Relaxed point defects in Al2GeO5 (Pnnm)

Each is one defect in a periodic cell, named by the atoms that it adds and removes. Nearby atoms may have rearranged, and its site needn't be the most stable one. Unless it was free, the lattice is the bulk crystal's, which may come from another functional.

N in place of one O atom (Al16Ge8NO39, atomic moments summing to 0.7 μB), loosely relaxed in r2SCAN:
64
Lattice="7.9334 0 5.664 -7.9334 0 5.664 0 -8.049 5.664" pbc="T T T"
Al -0.007 -0.034 1.382
Ge -2.056 -2.028 2.92
O -0.557 -1.083 2.855
O -3.209 -0.738 3.228
O 1.841 -0.871 4.198
O -2.125 -3.17 4.266
O 0.744 -3.267 5.309
Al 1.031 -5.123 5.633
O -4.525 -2.951 5.632
O 3.423 -2.966 5.613
Ge 1.934 -2 5.557
O -0.595 -1.123 5.633
O 0.537 -6.914 5.675
Ge -1.902 -6.055 5.744
Al -1.03 -2.916 5.68
O -0.738 -4.772 6.005
Al -0.037 -0.022 7.041
O -1.838 -7.185 7.104
O 2.128 -4.889 7.051
Al -3.97 -3.998 7.107
Al 3.966 -3.994 7.106
O -2.234 -2.928 7.064
O 5.688 -2.905 7.063
O -6.207 -1.115 7.097
N 1.709 -1.055 7.107
O 3.229 -7.3 8.133
Ge 2.058 -6.024 8.406
O 0.559 -6.972 8.46
Al 4.996 -6.952 8.517
Al -2.929 -6.943 8.52
O -3.422 -5.164 8.481
O 4.511 -5.163 8.481
O -4.5 -2.896 8.5
O 3.436 -2.892 8.513
Al -4.988 -1.106 8.459
O -0.552 -1.09 8.526
Al 2.971 -1.1 8.524
Ge -2.054 -2.039 8.576
O -3.22 -0.757 8.839
Al 0.005 -8.023 9.938
O 6.197 -6.955 9.899
O -1.714 -6.92 9.888
O -5.689 -5.139 9.921
O 2.244 -5.137 9.921
Al -3.958 -4.071 9.874
Al 3.979 -4.068 9.88
O -2.117 -3.167 9.936
O 1.852 -0.855 9.912
O 0.741 -3.279 10.952
O 0.541 -6.913 11.329
Al 1.031 -5.125 11.297
Ge 1.907 -2.006 11.253
O -0.537 -1.137 11.316
Ge -1.898 -6.048 11.408
O -3.403 -5.114 11.357
O 4.527 -5.112 11.357
Al -1.027 -2.923 11.354
O -0.735 -4.769 11.706
O 2.128 -4.895 12.713
O -1.838 -7.179 12.767
O 3.228 -7.301 13.777
O 0.535 -6.944 14.14
Ge 2.05 -6.027 14.071
Al 0.01 -8.016 15.608

N in place of one O atom (Al16Ge8NO39, charge +2, atomic moments summing to 0.7 μB), loosely relaxed in r2SCAN:
64
Lattice="7.9334 0 5.664 -7.9334 0 5.664 0 -8.049 5.664" pbc="T T T"
Al -0.048 -0.196 1.492
O -0.62 -1.124 2.932
O -3.267 -0.711 3.36
O 1.782 -0.938 4.206
O -2.118 -3.174 4.286
O 0.574 -3.296 5.543
Al 1.342 -4.915 5.63
O 3.276 -3.003 5.631
O -4.485 -2.945 5.644
Al -1.116 -2.675 5.647
Ge 1.826 -1.977 5.626
N 0.498 -6.648 5.655
O -0.552 -1.021 5.654
O -0.429 -5.605 5.828
O 5.646 -2.851 7.041
O -1.923 -7.319 7.148
O 2.212 -4.861 7.137
Al -3.974 -4.023 7.124
Al 3.995 -3.975 7.122
O -2.106 -3.097 7.053
O -6.232 -1.084 7.087
O 1.712 -1.061 7.118
O 3.187 -7.304 8.262
O 0.531 -6.974 8.413
Ge 2.04 -6.017 8.464
O -3.377 -5.159 8.48
O 4.548 -5.158 8.488
O -4.48 -2.901 8.484
O 3.49 -2.84 8.52
Ge -2.036 -2.08 8.512
Al -5.005 -1.13 8.461
O -0.545 -1.117 8.478
Al 2.919 -1.056 8.504
O -3.212 -0.797 8.532
Al -2.959 -6.94 8.603
Ge 5.76 -2.02 8.595
O -5.627 -5.039 9.848
Al -0.018 -7.951 9.944
O 6.097 -7.151 9.882
O -1.68 -6.879 9.898
O 2.25 -5.088 9.94
Al 3.982 -4.066 9.868
Al -3.915 -4.027 9.86
O -2.155 -3.1 9.95
O 1.813 -0.808 9.932
Al -0.045 -0.072 9.891
O 0.747 -3.229 10.952
Ge 1.949 -1.996 11.249
O 0.576 -6.861 11.332
Al 1.034 -5.071 11.307
O -0.551 -1.102 11.334
Ge 5.791 -6.336 11.387
Ge -1.881 -5.991 11.408
O -3.396 -5.073 11.35
O 4.569 -5.11 11.357
Al -1.034 -2.902 11.358
O -0.727 -4.714 11.716
Al -0.013 -8 12.719
O 2.149 -4.875 12.708
O -1.79 -7.122 12.756
O 3.217 -7.279 13.802
Al -2.963 -6.972 14.101
Ge 2.042 -6.007 14.054
O 0.534 -6.94 14.188

One Al vacancy (Al31Ge16O80, net moment 1 μB), relaxed in r2SCAN:
127
Lattice="0 0 11.3281 -7.9334 8.049 5.664 0 -16.098 -11.3281" pbc="T T T"
Al -3.965 -12.06 -7.117
O -2.153 -11.067 -7.07
Ge -1.942 -14.099 -5.664
O -0.762 -12.843 -5.664
O -4.498 -10.955 -5.664
Al -1 -10.955 -5.664
O -0.552 -9.158 -5.664
O -2.153 -11.067 -4.258
Al -3.965 -12.06 -4.211
O -6.162 -9.032 -4.244
O -1.799 -7.068 -4.246
O -4.749 -7.242 -2.936
O -7.409 -6.976 -2.852
Ge -5.95 -5.98 -2.91
O -4.515 -10.938 -2.835
Ge -2.01 -10.056 -2.847
Al -4.989 -9.126 -2.844
O -0.539 -9.109 -2.834
O -3.197 -8.805 -2.769
Al -2.944 -6.906 -2.84
O -3.35 -5.122 -2.82
Al -3.922 -12.061 -1.467
Al -3.988 -4.051 -1.456
O -2.143 -11.079 -1.414
O -6.103 -9.024 -1.419
Al -7.93 -8.048 -1.369
O -1.788 -7.006 -1.444
O -5.776 -5.052 -1.419
O -2.175 -3.028 -1.411
Ge -1.869 -14.198 0
O -0.139 -13.686 0
O -4.475 -10.995 0
Al -1.143 -10.65 0
Ge -5.956 -10.035 0
O -0.702 -8.965 0
O -7.376 -6.934 0
Ge -1.958 -6.049 0
Al -6.896 -5.141 0
O -3.446 -5.125 0
O -0.774 -4.793 0
O -7.144 -3.238 0
O -4.507 -2.946 0
Al -1.042 -2.93 0
Ge -5.966 -1.971 0
O -0.582 -1.139 0
O -2.143 -11.079 1.414
O -6.103 -9.024 1.419
Al -7.93 -8.048 1.369
O -1.788 -7.006 1.444
O -5.776 -5.052 1.419
O -2.175 -3.028 1.411
O -6.11 -0.969 1.43
Al -0.066 -0.071 1.438
Al -7.924 0.014 1.375
O -1.862 0.899 1.435
Al -3.922 -12.061 1.467
Al -3.988 -4.051 1.456
O -4.515 -10.938 2.835
Ge -2.01 -10.056 2.847
Al -4.989 -9.126 2.844
O -0.539 -9.109 2.834
O -3.197 -8.805 2.769
Al -2.944 -6.906 2.84
O -3.35 -5.122 2.82
O -4.545 -2.911 2.827
O -7.384 1.127 2.821
Ge -5.897 2.059 2.841
O -3.388 2.904 2.836
O -4.749 -7.242 2.936
O -7.409 -6.976 2.852
Ge -5.95 -5.98 2.91
Ge -2.054 -2.063 2.856
Al -5.037 -1.121 2.897
O -0.559 -1.128 2.868
O -3.23 -0.802 2.89
O -4.754 0.773 2.938
Al -2.965 1.086 2.865
O -6.162 -9.032 4.244
O -1.799 -7.068 4.246
O -5.7 -4.838 4.188
Al -3.993 -4.045 4.225
O -1.804 0.988 4.247
O -5.77 3.089 4.245
O -2.172 -3.055 4.278
O -6.214 -1.064 4.271
Al -7.907 0.056 4.281
O -7.488 -6.99 5.664
Ge -1.941 -6.057 5.664
O -3.423 -5.132 5.664
O -0.744 -4.809 5.664
O -7.493 -3.249 5.664
O -4.567 -2.933 5.664
Al -1.01 -2.926 5.664
Ge -6.157 -2.181 5.664
O -0.552 -1.128 5.664
O -7.306 1.159 5.664
Al -6.905 2.945 5.664
O -3.424 2.949 5.664
O -7.17 4.811 5.664
Ge -5.993 6.063 5.664
Al -7.907 0.056 7.047
O -5.7 -4.838 7.14
Al -3.993 -4.045 7.103
O -2.172 -3.055 7.05
O -6.214 -1.064 7.057
O -1.804 0.988 7.081
O -5.77 3.089 7.083
Al -5.037 -1.121 8.431
O -3.23 -0.802 8.438
O -4.754 0.773 8.39
O -4.545 -2.911 8.501
Ge -2.054 -2.063 8.473
O -0.559 -1.128 8.46
O -7.384 1.127 8.507
Al -2.965 1.086 8.463
Ge -5.897 2.059 8.487
O -3.388 2.904 8.492
O -6.11 -0.969 9.898
Al -0.066 -0.071 9.891
O -1.862 0.899 9.893
O -5.699 3.013 9.942
Al -7.924 0.014 9.953
O -7.341 1.121 11.328
Al -6.88 2.911 11.328
O -3.214 3.009 11.328
O -7.133 4.799 11.328
O -5.699 3.013 12.714
